Relaxed point defects in PdSe2 (C2/c)

Each is one defect in a periodic cell, named by the atoms that it adds and removes. Nearby atoms may have rearranged, and its site needn't be the most stable one. Unless it was free, the lattice is the bulk crystal's, which may come from another functional.

One interstitial Cl atom (ClPd16Se32, charge -1), loosely relaxed in r2SCAN:
49
Lattice="3.8408 -8.3652 -5.5055 -3.8408 -8.3652 5.5055 -10.9517 0 0.003" pbc="T T T"
Se -4.55 -11.099 -3.061
Se -4.612 -7.002 -3.058
Se 0.944 -4.832 -3.086
Se 0.884 -8.943 -3.024
Pd -6.282 -9.285 -2.854
Pd -0.815 -11.442 -2.719
Pd -0.856 -7.253 -2.701
Pd -6.32 -5.23 -2.71
Se -2.582 -9.727 -2.458
Se -8.082 -7.592 -2.46
Se -2.668 -5.591 -2.432
Se -8.078 -12.158 -2.23
Se -1.043 -4.006 -0.586
Se -6.541 -9.717 -0.382
Se -0.985 -15.836 -0.309
Se -6.358 -13.816 -0.28
Se -1.016 -11.782 -0.284
Se -0.984 -7.675 -0.275
Se -6.453 -5.618 -0.267
Se -6.503 -1.365 -0.294
Pd -8.14 -15.501 -0.041
Pd -2.723 -13.559 -0.012
Pd -2.737 -9.385 0.009
Pd -8.196 -7.346 0.035
Pd -2.92 -5.299 0.048
Pd -8.19 -3.161 0.02
Pd -2.788 -0.857 -0.021
Pd -8.225 -11.548 0.114
Se -9.792 -0.424 0.21
Se -4.465 -15.3 0.349
Se -4.497 -11.079 0.27
Se -9.956 -9.079 0.317
Se -4.548 -7.115 0.31
Se -9.685 -5.128 0.311
Se -4.45 -2.685 0.335
Se -9.995 -13.235 0.384
Cl -0.693 -2.318 0.873
Se -8.398 -11.073 2.542
Se -2.915 -9.024 2.487
Se -8.292 -7.042 2.534
Se -3.011 -4.923 2.532
Pd -4.716 -11.486 2.695
Pd -10.165 -9.365 2.774
Pd -4.664 -7.28 2.757
Pd -10.038 -5.358 2.771
Se -6.42 -9.694 3.047
Se -11.88 -7.594 3.013
Se -6.415 -5.552 3.034
Se -11.888 -11.838 3.066

One interstitial Cl atom (ClPd16Se32, charge +1), loosely relaxed in r2SCAN:
49
Lattice="3.8408 -8.3652 -5.5055 -3.8408 -8.3652 5.5055 -10.9517 0 0.003" pbc="T T T"
Se -4.376 -6.719 -3.064
Se -4.446 -11.478 -3.044
Se 0.77 -9.337 -3.014
Pd -6.064 -9.752 -2.892
Pd -0.814 -11.591 -2.756
Cl -6.972 -7.697 -2.753
Pd -0.892 -7.484 -2.703
Pd -6.239 -5.026 -2.713
Se -8.074 -11.92 -2.44
Se -2.6 -9.885 -2.44
Se 1.643 -7.158 -2.362
Se -2.393 -5.501 -2.443
Se -6.418 -9.869 -0.422
Se -0.882 -16.15 -0.302
Se -6.385 -13.953 -0.284
Se -0.953 -11.885 -0.305
Se -6.525 -5.464 -0.254
Se -6.418 -1.445 -0.278
Se -1.093 -7.725 -0.228
Se -1.007 -3.407 -0.238
Pd -8.134 -15.667 0.007
Pd -2.707 -13.605 0.046
Pd -8.208 -11.513 -0.022
Pd -2.797 -9.451 0.002
Pd -8.466 -7.17 0.024
Pd -2.742 -5.196 0.005
Pd -8.186 -3.188 0.002
Pd -2.766 -1.068 0.02
Se -9.786 -0.811 0.174
Se -4.457 -15.374 0.317
Se -9.95 -13.218 0.334
Se -4.534 -11.155 0.345
Se -4.561 -6.909 0.3
Se -10.027 -4.834 0.32
Se -4.487 -2.843 0.278
Se -10.041 -9.032 0.359
Se -2.91 -12.96 2.444
Se -8.359 -11.125 2.442
Se -2.906 -9.061 2.436
Se -8.364 -6.971 2.486
Se -2.914 -4.952 2.466
Pd -4.687 -11.333 2.797
Pd -10.13 -9.418 2.774
Pd -4.642 -7.361 2.758
Pd -10.12 -5.243 2.778
Se -11.844 -11.707 3.044
Se -6.452 -9.648 3.066
Se -11.847 -7.668 3.059
Se -6.363 -5.641 3.112

One interstitial Cl atom (ClPd16Se32, atomic moments summing to 0.8 μB), loosely relaxed in r2SCAN:
49
Lattice="3.8408 -8.3652 -5.5055 -3.8408 -8.3652 5.5055 -10.9517 0 0.003" pbc="T T T"
Se -4.563 -11.1 -3.06
Se -4.612 -6.981 -3.062
Se 0.948 -4.834 -3.099
Se 0.9 -8.942 -3.03
Pd -6.286 -9.281 -2.842
Pd -0.808 -11.447 -2.726
Pd -0.838 -7.271 -2.708
Pd -6.331 -5.216 -2.713
Se -2.583 -9.738 -2.458
Se -8.075 -7.586 -2.447
Se -2.653 -5.616 -2.425
Se -8.089 -12.154 -2.217
Se -0.995 -4.003 -0.58
Se -6.522 -9.741 -0.374
Se -0.964 -15.849 -0.309
Se -6.354 -13.823 -0.284
Se -1.006 -11.792 -0.289
Se -0.967 -7.7 -0.28
Se -6.441 -5.593 -0.272
Se -6.497 -1.38 -0.29
Pd -8.138 -15.503 -0.037
Pd -2.726 -13.565 -0.021
Pd -2.747 -9.387 0.004
Pd -8.184 -7.326 0.044
Pd -2.861 -5.333 0.049
Pd -8.208 -3.164 0.02
Pd -2.784 -0.855 -0.02
Pd -8.231 -11.552 0.124
Se -9.814 -0.41 0.219
Se -4.46 -15.312 0.34
Se -4.522 -11.065 0.271
Se -9.944 -9.076 0.322
Se -4.563 -7.085 0.309
Se -9.737 -5.126 0.304
Se -4.477 -2.662 0.337
Se -10.016 -13.223 0.381
Cl -0.744 -2.317 0.88
Se -8.392 -11.079 2.547
Se -2.912 -9.018 2.472
Se -8.309 -7.02 2.524
Se -3.003 -4.934 2.525
Pd -4.698 -11.48 2.694
Pd -10.156 -9.373 2.779
Pd -4.662 -7.282 2.756
Pd -10.076 -5.344 2.771
Se -6.413 -9.691 3.041
Se -11.88 -7.608 3.022
Se -6.413 -5.549 3.033
Se -11.898 -11.828 3.068
